Relaxed point defects in Ta3AlC (Cmcm)

Each is one defect in a periodic cell, named by the atoms that it adds and removes. Nearby atoms may have rearranged, and its site needn't be the most stable one. Unless it was free, the lattice is the bulk crystal's, which may come from another functional.

One interstitial He atom (Al10C10HeTa30), relaxed in r2SCAN with the lattice free:
51
Lattice="0 0.0001 -8.5138 7.9336 5.5009 0.0001 15.8672 -0.0002 0.0001" pbc="T T T"
C 6.372 0.04 -8.495
C 12.734 0.04 -8.494
C 9.553 0.078 -8.485
Ta 6.345 4.049 -8.133
Ta 9.553 4.026 -8.109
Ta 12.76 4.048 -8.133
Ta 15.918 4.105 -8.119
Ta 19.055 4.106 -8.119
Ta 3.204 0.439 -6.371
Ta 15.902 0.44 -6.371
Ta 6.366 0.535 -6.371
Ta 12.74 0.535 -6.371
Ta 9.553 0.6 -6.371
Al 4.745 2.699 -6.371
Al 7.926 2.735 -6.371
Al 11.18 2.735 -6.371
Al 14.361 2.699 -6.371
Al 17.487 2.72 -6.371
Ta 6.345 4.049 -4.609
Ta 9.553 4.026 -4.632
Ta 12.76 4.048 -4.608
Ta 15.918 4.105 -4.622
Ta 19.055 4.105 -4.622
C 9.553 0.078 -4.256
C 6.372 0.04 -4.247
C 12.734 0.04 -4.247
C 7.987 5.488 -4.212
C 11.119 5.488 -4.212
Ta 17.487 1.517 -4.012
Ta 4.737 1.465 -3.865
Ta 7.939 1.528 -3.861
Ta 11.167 1.528 -3.86
Ta 14.369 1.465 -3.865
He 1.623 0.5 -2.114
Al 6.263 2.776 -2.114
Al 9.552 2.805 -2.114
Al 12.843 2.775 -2.114
Al 15.958 2.899 -2.114
Al 19.016 2.9 -2.114
Ta 7.837 4.842 -2.114
Ta 11.269 4.84 -2.114
Ta 14.33 5.079 -2.114
Ta 20.643 5.08 -2.114
Ta 17.486 5.171 -2.114
Ta 4.737 1.465 -0.363
Ta 7.939 1.528 -0.367
Ta 11.167 1.528 -0.368
Ta 14.369 1.465 -0.363
Ta 17.487 1.517 -0.216
C 7.987 5.488 -0.016
C 11.119 5.488 -0.016

One interstitial F atom (Al14C14FTa42), relaxed in r2SCAN with the lattice free:
71
Lattice="0 0 8.5326 11.0654 5.5166 0 22.1308 22.0664 0" pbc="T T T"
C 12.664 11.057 0.021
C 15.793 11.057 0.021
Ta 14.228 9.5 0.204
Ta 19.016 15.082 0.333
Ta 31.572 26.115 0.333
Ta 6.285 4.062 0.404
Ta 11.106 9.578 0.404
Ta 15.834 15.044 0.375
Ta 23.688 20.56 0.375
Al 4.765 2.584 2.129
Ta 11.037 5.93 2.129
Ta 7.907 6.006 2.129
Al 12.626 8.1 2.129
Al 9.506 8.201 2.129
F 14.228 10.409 2.129
Ta 12.529 11.717 2.129
Ta 15.928 11.717 2.129
Al 14.228 13.77 2.129
Al 17.503 13.815 2.129
Ta 17.42 16.963 2.129
Ta 20.55 17.039 2.129
Al 22.019 19.331 2.129
Ta 25.294 22.457 2.129
Al 30.016 24.751 2.129
Ta 6.285 4.062 3.854
Ta 11.106 9.578 3.854
Ta 15.834 15.044 3.882
Ta 19.016 15.082 3.925
Ta 23.688 20.56 3.882
Ta 31.572 26.115 3.925
Ta 14.228 9.5 4.053
C 12.664 11.057 4.237
C 15.793 11.057 4.237
C 7.893 5.523 4.26
C 17.403 16.53 4.269
C 20.563 16.556 4.26
C 22.118 22.047 4.269
C 25.294 22.023 4.27
Ta 1.587 1.429 4.638
Ta 9.495 6.988 4.634
Ta 17.405 12.508 4.613
Ta 18.961 18.021 4.634
Ta 22.117 18.025 4.613
Ta 26.869 23.495 4.638
Ta 14.228 12.525 4.691
Al 3.163 2.762 6.395
Ta 7.891 5.037 6.395
Al 11.086 8.35 6.395
Ta 12.664 10.572 6.395
Ta 15.792 10.572 6.395
Al 15.856 13.845 6.395
Al 18.985 13.85 6.395
Ta 17.403 16.058 6.395
Ta 20.566 16.071 6.395
Al 20.537 19.366 6.395
Al 23.665 19.362 6.395
Ta 25.294 21.51 6.395
Ta 22.119 21.575 6.395
Al 28.436 24.899 6.395
Ta 14.228 12.525 8.099
Ta 1.587 1.429 8.152
Ta 9.495 6.988 8.156
Ta 17.405 12.508 8.177
Ta 18.961 18.021 8.156
Ta 22.117 18.025 8.177
Ta 26.869 23.495 8.152
C 7.893 5.523 8.53
C 17.403 16.53 8.522
C 20.563 16.556 8.53
C 22.118 22.047 8.522
C 25.294 22.023 8.52

One interstitial Be atom (Al14BeC14Ta42), relaxed in r2SCAN with the lattice free:
71
Lattice="0 -0.0288 8.5133 11.0995 5.5282 -0.0166 22.199 22.1126 -0.0666" pbc="T T T"
Ta 6.332 4.109 0.338
Ta 11.074 9.637 0.321
Ta 14.253 9.821 0.333
Ta 15.846 15.112 0.322
Ta 19.032 15.111 0.328
Ta 23.759 20.641 0.306
Ta 31.673 26.168 0.294
Be 3.153 2.149 0.877
Al 30.07 24.799 2.035
Al 4.823 2.669 2.137
Ta 11.062 5.941 2.121
Ta 7.912 6.04 2.107
Al 9.535 8.215 2.084
Al 12.584 8.197 2.12
Ta 12.656 11.596 2.099
Ta 15.85 11.596 2.099
Al 14.253 13.782 2.09
Al 17.442 13.773 2.076
Ta 17.444 16.997 2.087
Ta 20.593 17.096 2.074
Al 22.163 19.301 2.06
Ta 25.352 22.419 2.127
Ta 14.253 9.579 3.841
Ta 19.031 15.094 3.822
Ta 23.747 20.604 3.841
Ta 31.674 26.151 3.788
Ta 6.322 4.071 3.868
Ta 11.084 9.599 3.851
Ta 15.858 15.076 3.858
C 7.914 5.531 4.223
C 12.667 11.065 4.2
C 15.839 11.065 4.2
C 17.425 16.563 4.219
C 20.592 16.587 4.19
C 11.08 5.506 4.252
C 25.352 22.079 4.252
Ta 18.996 18.044 4.547
Ta 9.51 6.988 4.58
Ta 14.253 12.527 4.59
Ta 17.436 12.541 4.579
Ta 22.169 18.069 4.563
Ta 26.93 23.563 4.592
Ta 1.576 1.451 4.659
Ta 7.914 5.062 6.347
Al 11.064 8.384 6.346
Ta 12.657 10.605 6.327
Ta 15.849 10.605 6.327
Al 15.855 13.859 6.333
Al 19.053 13.871 6.328
Ta 17.445 16.046 6.328
Ta 20.592 16.119 6.314
Al 20.552 19.399 6.311
Al 23.75 19.387 6.317
Ta 22.16 21.574 6.311
Ta 25.352 21.558 6.33
Al 28.541 24.968 6.296
Al 3.153 2.873 6.401
Ta 1.494 1.369 8.027
Ta 27.011 23.482 7.961
Ta 9.496 6.962 8.114
Ta 14.253 12.548 8.076
Ta 17.444 12.537 8.082
Ta 19.01 18.019 8.081
Ta 22.161 18.065 8.065
C 25.352 22.07 8.44
C 33.248 27.583 8.429
C 7.907 5.513 8.491
C 12.619 11.116 8.464
C 15.887 11.116 8.464
C 17.457 16.527 8.462
C 20.599 16.569 8.457

One interstitial B atom (Al14BC14Ta42), relaxed in r2SCAN with the lattice free:
71
Lattice="0 0 8.6044 11.0396 5.4939 0 22.0792 21.9757 0" pbc="T T T"
C 11.035 5.498 0.002
C 17.355 16.486 0.002
Ta 14.195 9.556 0.122
Ta 6.323 4.019 0.352
Ta 11.027 9.513 0.352
Ta 15.78 15.014 0.351
Ta 18.918 15.026 0.381
Ta 23.65 20.508 0.351
Ta 31.552 26.014 0.381
Al 4.642 2.73 2.147
Ta 7.891 5.981 2.147
Ta 11.059 6.003 2.147
Al 9.46 8.184 2.147
Al 12.708 8.224 2.147
B 14.195 9.782 2.147
Ta 12.653 11.38 2.147
Ta 15.737 11.38 2.147
Al 14.195 13.662 2.147
Al 17.324 13.655 2.147
Ta 17.331 16.991 2.147
Ta 20.499 16.969 2.147
Al 22.106 19.149 2.147
Ta 25.235 22.332 2.147
Al 29.97 24.666 2.147
Ta 6.323 4.019 3.941
Ta 11.027 9.513 3.941
Ta 15.78 15.014 3.943
Ta 18.918 15.026 3.913
Ta 23.65 20.508 3.943
Ta 31.552 26.014 3.913
Ta 14.195 9.556 4.171
C 7.892 5.496 4.295
C 11.035 5.498 4.291
C 12.602 11.019 4.321
C 15.788 11.019 4.321
C 17.355 16.486 4.292
C 20.498 16.484 4.295
C 25.235 21.963 4.31
Ta 1.586 1.457 4.647
Ta 26.804 23.433 4.647
Ta 9.47 6.973 4.659
Ta 14.195 12.499 4.712
Ta 17.366 12.46 4.656
Ta 18.921 17.961 4.659
Ta 22.063 17.954 4.656
Al 3.155 2.729 6.449
Ta 7.894 5.025 6.449
Al 11.055 8.303 6.449
Ta 12.567 10.571 6.449
Ta 15.823 10.571 6.449
Al 15.818 13.806 6.449
Al 18.923 13.809 6.449
Ta 17.356 16.039 6.449
Ta 20.496 16.013 6.449
Al 20.506 19.303 6.449
Al 23.612 19.299 6.449
Ta 22.074 21.533 6.449
Ta 25.235 21.462 6.449
Al 28.375 24.785 6.449
Ta 9.47 6.973 8.238
Ta 14.195 12.499 8.186
Ta 17.366 12.46 8.242
Ta 18.921 17.961 8.238
Ta 22.063 17.954 8.242
Ta 1.586 1.457 8.251
Ta 26.804 23.433 8.251
C 7.892 5.496 8.603
C 12.602 11.019 8.577
C 15.788 11.019 8.577
C 20.498 16.484 8.603
C 25.235 21.963 8.588
